Relaxed structures: Pm-3m TbMg(110) on I-42d ZnSiAs2(110)

2 cells of TbMg(110) on 1 of ZnSiAs2(110), with [1-1-1] along [1-11]; the film is strained by +4.4% and +1.7% in the plane and −1.8% along its normal. The learned potential PET-MAD placed the film on the substrate, for up to three pairs of terminations. DFT then relaxed up to 6 Å on each side of the interface, with the rest of the substrate held and the rest of the film rigid, and the same atoms of each slab alone.

The interface (24 As, 10 Mg, 12 Si, 10 Tb and 12 Zn atoms), relaxed in r2SCAN+rVV10:
68
Lattice="6.734 0 0 -2.0907 6.4012 0 0 0 48" pbc="T T F"
As 1.37 3.942 6.667
As 5.725 0.596 6.972
Zn -0.705 3.013 7.466
Si 1.563 6.024 7.488
Zn 2.264 3.272 8.91
As 2.271 0.794 8.962
Si -2.055 6.389 8.998
As 4.592 4.024 9.104
Zn 3.385 0.008 11.021
As 5.685 0.818 10.956
Si 5.686 3.183 11.017
As 1.19 3.961 11.033
As 4.556 3.96 12.93
Zn 0 0 12.98
As 2.293 0.841 13.03
Si 2.322 3.201 12.98
As 1.248 4.041 14.907
Si 3.367 0 14.957
As 5.602 0.76 15.007
Zn -1.045 3.201 14.957
Si 0 0 16.934
As 2.235 0.76 16.884
Zn 2.322 3.201 16.934
As 4.615 4.041 16.984
Zn 3.367 0 18.911
As 5.66 0.841 18.861
Si -1.045 3.201 18.911
As 1.189 3.96 18.961
As 4.556 3.96 20.838
Zn 0 0 20.888
As 2.293 0.841 20.938
Si 2.322 3.201 20.888
As 1.248 4.041 22.815
Si 3.367 0 22.865
As 5.602 0.76 22.915
Zn -1.045 3.201 22.865
As 2.226 0.773 24.77
Zn 2.328 3.205 24.828
As 4.619 4.032 24.885
Si 4.643 6.395 24.854
Zn 3.361 0.012 26.76
As 5.678 0.818 26.818
Si -1.011 3.194 26.793
As 1.211 3.976 26.858
As 4.603 3.898 28.762
As 2.428 0.855 28.852
Zn 6.673 0.136 28.972
Si 2.107 3.301 28.973
Tb 0.04 4.897 30.594
Tb 4.459 1.704 30.729
Mg 1.045 1.701 31.048
Mg 3.349 4.939 31.023
Mg 3.227 0.057 33.373
Mg 5.631 3.352 33.377
Tb 6.607 0.103 33.566
Tb 2.253 3.294 33.586
Mg 1.069 1.697 36.109
Tb 4.436 1.697 36.109
Tb 0.023 4.897 36.109
Mg 3.39 4.897 36.109
Mg 3.282 0.094 38.702
Mg 5.603 3.295 38.702
Tb 6.644 0.093 38.769
Tb 2.232 3.294 38.769
Tb 4.44 1.689 41.23
Tb 0.028 4.89 41.23
Mg 1.079 1.692 41.374
Mg 3.401 4.893 41.374

The slab of I-42d ZnSiAs2(110) alone (24 As, 12 Si and 12 Zn atoms), relaxed in r2SCAN+rVV10:
48
Lattice="6.734 0 0 -2.0907 6.4012 0 0 0 35.84" pbc="T T F"
As 1.37 3.942 6.663
As 5.725 0.596 6.967
Zn -0.705 3.013 7.462
Si 1.563 6.024 7.484
Zn 2.264 3.272 8.906
As 2.271 0.794 8.958
Si -2.055 6.389 8.994
As 4.592 4.024 9.1
Zn 3.385 0.008 11.016
As 5.685 0.818 10.952
Si 5.686 3.183 11.013
As 1.19 3.961 11.029
As 4.556 3.96 12.926
Zn 0 0 12.976
As 2.293 0.841 13.026
Si 2.322 3.201 12.976
As 1.248 4.041 14.903
Si 3.367 0 14.953
As 5.602 0.76 15.003
Zn -1.045 3.201 14.953
Si 0 0 16.93
As 2.235 0.76 16.88
Zn 2.322 3.201 16.93
As 4.615 4.041 16.98
Zn 3.367 0 18.907
As 5.66 0.841 18.857
Si -1.045 3.201 18.907
As 1.189 3.96 18.957
As 4.556 3.96 20.834
Zn 0 0 20.884
As 2.293 0.841 20.934
Si 2.322 3.201 20.884
As 1.248 4.041 22.811
Si 3.367 0 22.861
As 5.602 0.76 22.911
Zn -1.045 3.201 22.861
As 2.234 0.756 24.809
Zn 2.345 3.212 24.826
Si 4.639 6.385 24.82
As 4.644 4.024 24.89
As 5.651 0.829 26.739
Si -1.013 3.191 26.838
Zn 3.319 0.094 26.939
As 1.212 4.013 26.884
Si 2.603 2.825 28.324
Zn -1.72 6.208 28.368
As 4.68 3.795 28.859
As 2.43 0.756 29.194

The strained slab of Pm-3m TbMg(110) alone (10 Mg and 10 Tb atoms), relaxed in r2SCAN+rVV10:
20
Lattice="6.734 0 0 -2.0907 6.4012 0 0 0 24" pbc="T T F"
Mg 1.088 1.693 6.749
Mg 3.41 4.896 6.748
Tb 4.455 1.696 6.923
Tb 0.043 4.894 6.923
Tb 6.66 0.094 9.341
Tb 2.248 3.296 9.34
Mg 3.293 0.095 9.429
Mg 5.615 3.295 9.43
Mg 1.083 1.698 12.007
Tb 4.45 1.698 12.007
Tb 0.037 4.899 12.007
Mg 3.404 4.899 12.007
Mg 3.296 0.096 14.599
Mg 5.617 3.297 14.599
Tb 6.658 0.095 14.666
Tb 2.246 3.296 14.666
Tb 4.454 1.691 17.128
Tb 0.042 4.891 17.128
Mg 1.093 1.694 17.271
Mg 3.415 4.895 17.271
